Relaxed structures: Cu10Sn3 with Fe on 6 of 20 Cu sites

The cell and atoms relaxed within their starting symmetry. The learned potential PET-MAD chose the sites of any additives.

The crystal (Cu14Fe6Sn6), relaxed in r2SCAN:
26
Lattice="7.2675 0.0036 -0.0706 -3.6306 6.296 0.02 -0.0759 -0.0188 7.9458" pbc="T T T"
Cu 4.821 0.175 0.435
Cu 4.7 4.067 0.441
Cu -0.006 4.218 0.434
Fe 1.444 2.091 0.625
Sn -0.975 1.998 1.823
Fe 3.605 2.081 1.798
Sn 2.345 4.465 1.839
Sn -1.472 6.089 1.86
Fe 4.685 0.252 3.114
Fe 4.677 3.93 3.118
Fe 1.39 2.055 3.166
Cu -0.035 4.193 3.243
Cu 3.594 6.261 3.702
Fe 3.581 2.086 4.271
Cu -1.08 2.198 4.482
Cu 2.175 4.253 4.479
Cu -1.229 6.077 4.504
Sn 4.969 0.143 5.762
Sn 1.22 1.862 5.841
Cu -0.057 4.183 5.814
Sn 4.561 4.272 5.767
Cu -1.145 2.244 7.135
Cu 2.176 4.233 7.137
Cu 3.578 2.093 7.157
Cu -1.192 6.121 7.154
Cu -0.04 0.013 7.663
